Relaxed structures: P4/nmm LaOF(100) on P63/mmc YSF(10-10)

3 cells of LaOF(100) on 1 of YSF(10-10), with [010] along [1-210]; the film is strained by −0.8% and −3.9% in the plane and +2.2% along its normal. The learned potential PET-MAD placed the film on the substrate, for up to three pairs of terminations. DFT then relaxed up to 6 Å on each side of the interface, with the rest of the substrate held and the rest of the film rigid, and the same atoms of each slab alone.

The interface (51 F, 27 La, 27 O, 24 S and 24 Y atoms), relaxed in r2SCAN+rVV10:
153
Lattice="4.0266 0 0 0 16.708 0 0 0 53.76" pbc="T T F"
F 2.008 4.375 7.084
S 0.001 1.467 7.641
S 0.004 6.968 7.945
Y 4.019 4.144 7.995
Y 2.016 8.198 9.144
Y 2.014 0.692 9.164
F 2.014 12.564 9.193
F 2.017 3.252 9.345
S 0.004 15.524 10.07
F 0.003 4.552 10.159
S 0 9.873 10.169
Y 4.026 12.713 10.327
Y 2.012 4.185 11.449
S 2.015 6.934 11.487
F 2.017 13.079 11.539
S 2.013 1.499 11.716
F 4.025 4.122 12.52
F 0.002 12.199 12.535
Y 0.002 8.441 12.561
Y 0.001 16.642 12.574
F 2.013 4.177 13.756
S 2.013 9.796 13.756
Y 2.013 12.531 13.756
S 2.013 15.266 13.756
S 0 1.442 14.918
Y 0 4.177 14.918
S 0 6.912 14.918
F 0 12.531 14.918
Y 2.013 0 16.081
F 2.013 4.177 16.081
Y 2.013 8.354 16.081
F 2.013 12.531 16.081
F 0 4.177 17.243
S 0 9.796 17.243
Y 0 12.531 17.243
S 0 15.266 17.243
S 2.013 1.442 18.406
Y 2.013 4.177 18.406
S 2.013 6.912 18.406
F 2.013 12.531 18.406
Y 0 0 19.568
F 0 4.177 19.568
Y 0 8.354 19.568
F 0 12.531 19.568
F 2.013 4.177 20.73
S 2.013 9.796 20.73
Y 2.013 12.531 20.73
S 2.013 15.266 20.73
S 0 1.442 21.893
Y 0 4.177 21.893
S 0 6.912 21.893
F 0 12.531 21.893
Y 2.016 0.029 22.999
Y 2.014 8.341 23.011
F 2.007 3.994 23.077
F 2.013 12.383 23.155
S 0 9.81 24.069
S 0.004 15.259 24.057
F 4.017 4.409 24.231
Y 0.003 12.529 24.402
S 2.025 1.517 25.327
Y 1.989 4.222 25.347
S 2.016 6.915 25.361
F 2.018 12.867 25.496
Y 0 8.528 26.349
Y 0.011 16.615 26.299
F 0.051 4.179 26.659
F 0.002 12.07 26.655
S 2.025 15.402 27.454
S 2.014 9.685 27.553
Y 2.052 12.621 28.042
F 0.039 13.192 28.845
O 2.06 11.471 29.911
O 2.067 5.794 30.039
F 2.067 3.064 30.117
La 0.052 4.595 30.121
O 2.067 0.151 30.208
La 0.049 10.119 30.173
F 2.061 14.125 30.24
La 0.051 15.691 30.185
F 2.064 8.787 30.502
La 2.066 1.436 32.091
F 0.053 3.025 32.125
O 0.052 5.717 32.116
La 2.066 6.963 32.118
O 0.05 11.309 32.084
La 2.063 12.595 32.139
O 0.052 0.175 32.178
F 0.052 8.559 32.22
F 0.05 14.121 32.194
O 2.065 0.235 34.245
F 2.066 3.001 34.245
La 0.052 4.549 34.24
O 2.066 5.793 34.227
La 0.051 10.116 34.245
O 2.064 11.36 34.203
F 2.065 14.108 34.215
La 0.052 15.728 34.242
F 2.065 8.562 34.253
O 0.053 0.202 36.302
La 2.065 1.422 36.302
F 0.051 3.011 36.304
O 0.053 5.771 36.302
La 2.065 6.992 36.302
F 0.051 8.581 36.304
O 0.053 11.34 36.302
La 2.065 12.561 36.302
F 0.051 14.15 36.304
O 2.064 0.233 38.378
F 2.066 2.993 38.377
La 0.052 4.582 38.378
O 2.064 5.803 38.378
F 2.066 8.562 38.377
La 0.052 10.152 38.378
O 2.064 11.372 38.378
F 2.066 14.132 38.377
La 0.052 15.721 38.378
O 0.053 0.202 40.451
La 2.065 1.422 40.451
F 0.051 3.011 40.453
O 0.053 5.771 40.451
La 2.065 6.992 40.451
F 0.051 8.581 40.453
O 0.053 11.34 40.451
La 2.065 12.561 40.451
F 0.051 14.15 40.453
O 2.064 0.235 42.531
F 2.067 2.99 42.531
La 0.051 4.574 42.504
O 2.064 5.804 42.531
F 2.067 8.56 42.531
La 0.051 10.143 42.504
O 2.064 11.374 42.531
F 2.067 14.129 42.531
La 0.051 15.712 42.504
O 0.051 0.153 44.62
F 0.053 2.995 44.597
O 0.051 5.723 44.62
F 0.053 8.564 44.597
O 0.051 11.292 44.62
F 0.053 14.134 44.597
La 2.064 1.41 44.663
La 2.064 6.979 44.663
La 2.064 12.549 44.663
F 2.068 2.993 46.567
La 0.053 4.551 46.582
F 2.068 8.562 46.567
La 0.053 10.12 46.582
F 2.068 14.132 46.567
La 0.053 15.689 46.582
O 2.064 0.134 46.661
O 2.064 5.703 46.661
O 2.064 11.272 46.661

The strained slab of P4/nmm LaOF(100) alone (27 F, 27 La and 27 O atoms), relaxed in r2SCAN+rVV10:
81
Lattice="4.0266 0 0 0 16.708 0 0 0 30.24" pbc="T T F"
O 2.067 0.103 6.861
F 2.067 2.979 6.909
O 2.067 5.672 6.861
F 2.067 8.549 6.909
O 2.067 11.241 6.861
F 2.067 14.118 6.909
La 0.054 4.535 6.958
La 0.054 10.104 6.958
La 0.054 15.673 6.958
La 2.067 1.402 8.832
La 2.067 6.972 8.833
La 2.067 12.541 8.832
O 0.054 0.148 8.891
F 0.054 2.982 8.912
O 0.054 5.718 8.891
F 0.054 8.551 8.912
O 0.054 11.287 8.891
F 0.054 14.12 8.912
O 2.067 0.216 10.97
F 2.067 2.974 10.97
La 0.054 4.55 10.996
O 2.067 5.786 10.97
F 2.067 8.544 10.97
La 0.054 10.119 10.996
O 2.067 11.355 10.97
F 2.067 14.113 10.97
La 0.054 15.689 10.996
O 0.054 0.191 13.045
La 2.067 1.412 13.045
F 0.053 3.001 13.046
O 0.054 5.761 13.045
La 2.067 6.981 13.045
F 0.053 8.57 13.046
O 0.054 11.33 13.045
La 2.067 12.55 13.045
F 0.053 14.14 13.046
O 2.066 0.223 15.121
F 2.067 2.983 15.119
La 0.053 4.572 15.121
O 2.066 5.792 15.121
F 2.067 8.552 15.119
La 0.053 10.141 15.121
O 2.066 11.362 15.121
F 2.067 14.121 15.119
La 0.053 15.71 15.121
O 0.054 0.191 17.194
La 2.067 1.412 17.194
F 0.053 3.001 17.196
O 0.054 5.761 17.194
La 2.067 6.981 17.194
F 0.053 8.57 17.196
O 0.054 11.33 17.194
La 2.067 12.55 17.194
F 0.053 14.14 17.196
La 0.053 4.563 19.247
La 0.053 10.132 19.247
La 0.053 15.702 19.247
O 2.066 0.225 19.274
F 2.068 2.98 19.274
O 2.066 5.794 19.274
F 2.068 8.549 19.274
O 2.066 11.363 19.274
F 2.068 14.119 19.274
F 0.054 2.985 21.34
F 0.054 8.554 21.34
F 0.054 14.123 21.34
O 0.053 0.143 21.363
La 2.066 1.399 21.405
O 0.053 5.712 21.363
La 2.066 6.969 21.405
O 0.053 11.282 21.363
La 2.066 12.538 21.405
F 2.07 2.982 23.31
La 0.054 4.54 23.325
F 2.07 8.552 23.31
La 0.054 10.11 23.325
F 2.07 14.121 23.31
La 0.054 15.679 23.325
O 2.066 0.123 23.404
O 2.066 5.693 23.404
O 2.066 11.262 23.404
